Relaxed structures: P63mc BeO(10-10) on Pnnm RuAs2(010)

4 cells of BeO(10-10) on 3 of RuAs2(010), with [1-210] along [100]; the film is strained by +2.8% and +0.9% in the plane and −0.6% along its normal. The learned potential PET-MAD placed the film on the substrate, for up to three pairs of terminations. DFT then relaxed up to 6 Å on each side of the interface, with the rest of the substrate held and the rest of the film rigid, and the same atoms of each slab alone.

The interface (48 As, 56 Be, 56 O and 24 Ru atoms), relaxed in r2SCAN+rVV10:
184
Lattice="0 5.4274 0 -8.975 0 0 0 0 53.76" pbc="T T F"
As -8.973 4.524 6.954
As -5.981 4.524 6.954
As -2.989 4.524 6.954
Ru -7.478 2.789 7.897
Ru -4.487 2.789 7.897
Ru -1.495 2.789 7.897
As -8.968 0.959 8.61
As -5.976 0.959 8.61
As -2.985 0.959 8.61
As -7.473 3.649 10.079
As -4.481 3.649 10.079
As -1.489 3.649 10.079
Ru -8.969 0.01 10.892
Ru -5.977 0.01 10.892
Ru -2.985 0.01 10.892
As -7.473 1.773 11.721
As -4.481 1.773 11.721
As -1.49 1.773 11.721
As -5.983 4.502 13.151
As -2.992 4.502 13.151
As 0 4.502 13.151
Ru -7.479 2.714 13.978
Ru -4.487 2.714 13.978
Ru -1.496 2.714 13.978
As -5.983 0.925 14.805
As -2.992 0.925 14.805
As 0 0.925 14.805
As -7.479 3.639 16.248
As -4.487 3.639 16.248
As -1.496 3.639 16.248
Ru -5.983 0 17.075
Ru -2.992 0 17.075
Ru 0 0 17.075
As -7.479 1.789 17.902
As -4.487 1.789 17.902
As -1.496 1.789 17.902
As -5.983 4.502 19.344
As -2.992 4.502 19.344
As 0 4.502 19.344
Ru -7.479 2.714 20.171
Ru -4.487 2.714 20.171
Ru -1.496 2.714 20.171
As -5.983 0.925 20.998
As -2.992 0.925 20.998
As 0 0.925 20.998
As -7.479 3.639 22.441
As -4.487 3.639 22.441
As -1.496 3.639 22.441
Ru -5.983 0 23.267
Ru -2.992 0 23.267
Ru 0 0 23.267
As -7.479 1.789 24.094
As -4.487 1.789 24.094
As -1.496 1.789 24.094
As -3.003 4.47 25.51
As -0.004 4.479 25.524
As -5.995 4.492 25.55
Ru -1.503 2.71 26.332
Ru -7.484 2.71 26.37
Ru -4.51 2.708 26.359
As -3.013 0.915 27.127
As -6.001 0.93 27.226
As -0.004 0.921 27.161
As -4.524 3.647 28.64
As -1.514 3.639 28.595
As -7.499 3.65 28.673
Ru -3.001 0.02 29.257
Ru -0.057 0.054 29.311
Ru -5.998 0.096 29.418
As -1.566 1.746 30.192
As -7.569 1.799 30.323
As -4.413 1.795 30.263
O -5.687 4.948 32.663
O -1.183 4.945 32.685
Be -8.586 2.223 32.813
O -5.721 2.232 32.791
Be -4.184 2.222 32.758
O -1.149 2.232 32.777
Be -8.659 4.941 32.926
Be -4.178 4.942 32.891
Be -1.765 0.871 33.346
Be -6.27 3.596 33.343
O -3.48 3.583 33.329
Be -1.767 3.59 33.329
O -7.96 0.854 33.401
Be -6.268 0.866 33.357
O -3.479 0.867 33.352
O -7.959 3.597 33.378
Be -8.543 0.875 34.997
O -5.72 0.861 34.981
Be -4.052 0.878 34.977
O -1.239 0.865 34.98
Be -8.544 3.58 34.991
O -5.72 3.599 34.978
Be -4.054 3.578 34.973
O -1.24 3.593 34.976
O -7.971 2.23 35.715
Be -6.268 2.23 35.711
O -3.485 2.23 35.705
Be -1.786 2.229 35.712
O -7.975 4.94 35.718
Be -6.272 4.942 35.723
O -3.486 4.94 35.703
Be -1.79 4.941 35.719
Be -8.529 2.23 37.269
O -5.73 2.227 37.273
Be -4.042 2.23 37.269
O -1.242 2.227 37.273
Be -8.529 4.943 37.269
O -5.73 4.941 37.273
Be -4.042 4.943 37.269
O -1.242 4.941 37.273
O -7.973 0.871 38.035
Be -6.285 0.872 38.038
O -3.486 0.871 38.035
Be -1.798 0.872 38.038
O -7.973 3.584 38.035
Be -6.285 3.586 38.038
O -3.486 3.584 38.035
Be -1.798 3.586 38.038
Be -8.529 0.873 39.583
O -5.73 0.87 39.587
Be -4.042 0.873 39.583
O -1.242 0.87 39.587
Be -8.529 3.587 39.583
O -5.73 3.584 39.587
Be -4.042 3.587 39.583
O -1.242 3.584 39.587
O -7.973 2.228 40.349
O -3.486 2.228 40.349
O -7.973 4.941 40.349
O -3.486 4.941 40.349
Be -6.285 2.229 40.352
Be -1.798 2.229 40.352
Be -6.285 4.943 40.352
Be -1.798 4.943 40.352
Be -8.529 2.23 41.897
O -5.73 2.227 41.901
Be -4.042 2.23 41.897
O -1.242 2.227 41.901
Be -8.529 4.943 41.897
O -5.73 4.941 41.901
Be -4.042 4.943 41.897
O -1.242 4.941 41.901
O -7.973 0.871 42.663
Be -6.285 0.872 42.667
O -3.486 0.871 42.663
Be -1.798 0.872 42.667
O -7.973 3.584 42.663
Be -6.285 3.586 42.667
O -3.486 3.584 42.663
Be -1.798 3.586 42.667
Be -8.514 0.872 44.22
O -5.725 0.872 44.221
Be -4.026 0.872 44.22
O -1.238 0.872 44.221
Be -8.514 3.586 44.22
O -5.725 3.585 44.221
Be -4.026 3.586 44.22
O -1.238 3.585 44.221
Be -6.299 2.229 44.933
Be -1.812 2.229 44.933
Be -6.299 4.943 44.933
Be -1.812 4.943 44.933
O -7.963 2.229 44.956
O -3.475 2.229 44.956
O -7.963 4.943 44.956
O -3.475 4.943 44.956
Be -8.505 2.229 46.611
O -5.723 2.23 46.565
Be -4.018 2.229 46.611
O -1.235 2.23 46.565
Be -8.505 4.943 46.611
O -5.723 4.943 46.565
Be -4.018 4.943 46.611
O -1.235 4.943 46.565
Be -6.432 0.873 47.012
Be -1.944 0.873 47.012
Be -6.432 3.587 47.012
Be -1.944 3.587 47.012
O -7.929 0.872 47.217
O -3.441 0.872 47.217
O -7.929 3.585 47.217
O -3.441 3.585 47.217

The strained slab of P63mc BeO(10-10) alone (56 Be and 56 O atoms), relaxed in r2SCAN+rVV10:
112
Lattice="0 5.4274 0 -8.975 0 0 0 0 28" pbc="T T F"
O -5.802 2.193 6.742
O -1.315 2.193 6.742
O -5.802 4.907 6.742
O -1.315 4.907 6.742
Be -8.794 2.194 6.939
Be -4.307 2.194 6.939
Be -8.795 4.907 6.939
Be -4.307 4.907 6.939
Be -6.379 0.837 7.341
Be -1.892 0.837 7.341
Be -6.379 3.55 7.341
Be -1.892 3.55 7.341
O -8.089 0.837 7.391
O -3.601 0.837 7.391
O -8.089 3.55 7.391
O -3.601 3.55 7.391
Be -8.659 0.837 9.027
O -5.836 0.836 9.01
Be -4.171 0.837 9.026
O -1.349 0.836 9.01
O -5.836 3.55 9.011
Be -8.659 3.55 9.026
Be -4.172 3.55 9.026
O -1.349 3.55 9.01
O -8.087 2.194 9.744
Be -6.383 2.193 9.744
O -3.599 2.193 9.744
Be -1.896 2.193 9.744
O -8.086 4.907 9.744
Be -6.383 4.907 9.744
O -3.599 4.907 9.744
Be -1.896 4.907 9.744
Be -8.643 2.194 11.301
O -5.844 2.192 11.305
Be -4.155 2.194 11.301
O -1.356 2.192 11.305
Be -8.643 4.908 11.301
O -5.844 4.906 11.305
Be -4.155 4.908 11.301
O -1.356 4.906 11.305
O -8.087 0.836 12.067
Be -6.399 0.837 12.071
O -3.6 0.836 12.067
Be -1.912 0.837 12.071
O -8.087 3.549 12.067
O -3.6 3.549 12.067
Be -6.399 3.551 12.071
Be -1.912 3.551 12.071
Be -8.643 0.838 13.615
O -5.844 0.835 13.619
Be -4.155 0.838 13.615
O -1.356 0.835 13.619
O -5.844 3.549 13.619
O -1.356 3.549 13.619
Be -8.643 3.551 13.615
Be -4.155 3.551 13.615
O -8.087 2.192 14.381
Be -6.399 2.194 14.385
O -3.6 2.192 14.381
Be -1.912 2.194 14.385
O -8.087 4.906 14.381
Be -6.399 4.908 14.385
O -3.6 4.906 14.381
Be -1.912 4.908 14.385
Be -8.643 2.194 15.929
O -5.844 2.192 15.933
Be -4.155 2.194 15.929
O -1.356 2.192 15.933
Be -8.643 4.908 15.929
O -5.844 4.906 15.933
Be -4.155 4.908 15.929
O -1.356 4.906 15.933
O -8.087 0.836 16.695
Be -6.399 0.837 16.699
O -3.6 0.836 16.695
Be -1.912 0.837 16.699
O -8.087 3.549 16.695
O -3.6 3.549 16.695
Be -6.399 3.551 16.699
Be -1.912 3.551 16.699
Be -8.627 0.837 18.252
O -5.839 0.837 18.253
Be -4.14 0.837 18.252
O -1.351 0.837 18.253
Be -8.627 3.551 18.252
O -5.839 3.55 18.253
Be -4.14 3.551 18.252
O -1.351 3.55 18.253
O -8.077 2.194 18.988
Be -6.413 2.194 18.966
O -3.589 2.194 18.988
Be -1.926 2.194 18.966
O -8.077 4.907 18.988
Be -6.413 4.908 18.966
O -3.589 4.907 18.988
Be -1.926 4.908 18.966
Be -8.619 2.194 20.644
O -5.837 2.194 20.598
Be -4.131 2.194 20.644
O -1.349 2.194 20.598
Be -8.619 4.907 20.644
O -5.837 4.908 20.598
Be -4.131 4.907 20.644
O -1.349 4.908 20.598
Be -6.546 0.838 21.044
Be -2.058 0.838 21.044
Be -6.546 3.552 21.044
Be -2.058 3.552 21.044
O -8.043 0.836 21.25
O -3.555 0.836 21.25
O -8.043 3.55 21.25
O -3.555 3.55 21.25
